Relaxed structures: La8Sn5P

One point defect at a time was put into La8Sn5P: La vacancy (9-fold site); Sn interstitial. The perfect cell has 28 atoms. Its lattice was held, and the atoms relaxed.

La8Sn5P (I-4), relaxed in r2SCAN:
{"group": "I-4", "cell": {"a": 9.693, "c": 9.764}, "sites": [["La", "8g", 0.0679, 0.8048, 0.6983], ["La", "8g", 0.0706, 0.6786, 0.0543], ["P", "2d", 0, 0.5, 0.75], ["Sn", "2a", 0, 0, 0], ["Sn", "8g", 0.1231, 0.7513, 0.3745]]}

La8Sn5P (I-4), relaxed in PBEsol:
{"group": "I-4", "cell": {"a": 9.533, "c": 9.53}, "sites": [["La", "8g", 0.0702, 0.6747, 0.0479], ["La", "8g", 0.0707, 0.8055, 0.7011], ["P", "2d", 0, 0.5, 0.75], ["Sn", "2a", 0, 0, 0], ["Sn", "8g", 0.1214, 0.7526, 0.3727]]}

A neutral La vacancy (9-fold site) in La8Sn5P (I-4), 28-atom cell, relaxed in r2SCAN:
27
Lattice="0 9.6929 0 9.6929 0 0 0 0 -9.7641" pbc="T T T"
La 0.69 3.107 -9.227
La 9.034 6.572 -9.228
Sn 2.434 6.031 -8.486
Sn 7.276 3.747 -8.42
La 4.202 2.943 -7.867
La 5.484 6.682 -7.823
La 7.629 0.579 -7.259
P 4.687 9.65 -7.176
La 1.765 9.063 -6.8
Sn 1.191 2.458 -6.113
Sn 8.451 7.305 -6.102
La 1.696 5.556 -5.376
La 7.93 4.147 -5.308
Sn 4.806 4.84 -4.864
La 4.211 1.711 -4.407
La 5.491 7.952 -4.366
Sn 7.348 1.146 -3.861
Sn 2.4 8.525 -3.614
La 0.695 1.891 -2.959
La 8.959 7.906 -2.884
P 9.672 4.847 -2.416
La 2.953 5.6 -1.885
La 6.741 3.921 -1.809
Sn 3.604 2.564 -1.275
Sn 6.1 7.143 -1.23
La 3.507 9.164 -0.533
Sn 0.203 9.663 -0.057

A neutral La vacancy (9-fold site) in La8Sn5P (I-4), 28-atom cell, relaxed in PBEsol:
27
Lattice="0 9.5334 0 9.5334 0 0 0 0 -9.5298" pbc="T T T"
La 0.692 3.096 -9.064
La 8.882 6.418 -9.059
Sn 7.142 3.695 -8.201
Sn 2.395 5.93 -8.241
La 4.09 2.901 -7.626
La 5.401 6.576 -7.587
La 7.483 0.573 -7.166
P 4.595 9.483 -7.006
La 1.708 8.883 -6.642
Sn 1.11 2.406 -5.991
Sn 8.308 7.196 -5.967
La 1.617 5.467 -5.166
La 7.814 4.089 -5.119
Sn 4.717 4.749 -4.697
La 4.153 1.639 -4.372
La 5.372 7.853 -4.35
Sn 7.273 1.087 -3.782
Sn 2.343 8.412 -3.502
La 0.744 1.875 -2.865
La 8.789 7.753 -2.783
P 9.523 4.776 -2.356
La 6.65 3.833 -1.795
La 2.906 5.559 -1.839
Sn 3.591 2.547 -1.256
Sn 5.99 7.008 -1.214
La 3.516 9.031 -0.464
Sn 0.229 9.496 -0.082

A neutral Sn interstitial in La8Sn5P (I-4), 28-atom cell, relaxed in r2SCAN:
{"group": "P-4", "cell": {"a": 9.693, "c": 9.764}, "sites": [["La", "4h", 0.0695, 0.6733, 0.0623], ["La", "4h", 0.071, 0.7926, 0.7275], ["La", "4h", 0.1794, 0.4257, 0.4499], ["La", "4h", 0.3049, 0.4299, 0.8047], ["P", "2g", 0, 0.5, 0.7716], ["Sn", "1a", 0, 0, 0], ["Sn", "1b", 0, 0, 0.5], ["Sn", "1d", 0.5, 0.5, 0.5], ["Sn", "4h", 0.1279, 0.7456, 0.3802], ["Sn", "4h", 0.2546, 0.3814, 0.1284]]}

A neutral Sn interstitial in La8Sn5P (I-4), 28-atom cell, relaxed in PBEsol:
{"group": "P-4", "cell": {"a": 9.533, "c": 9.53}, "sites": [["La", "4h", 0.0682, 0.6712, 0.0546], ["La", "4h", 0.0748, 0.7909, 0.7291], ["La", "4h", 0.1745, 0.4276, 0.4575], ["La", "4h", 0.3047, 0.4277, 0.8024], ["P", "2g", 0, 0.5, 0.765], ["Sn", "1a", 0, 0, 0], ["Sn", "1b", 0, 0, 0.5], ["Sn", "1d", 0.5, 0.5, 0.5], ["Sn", "4h", 0.1256, 0.7478, 0.3761], ["Sn", "4h", 0.2554, 0.3857, 0.1308]]}
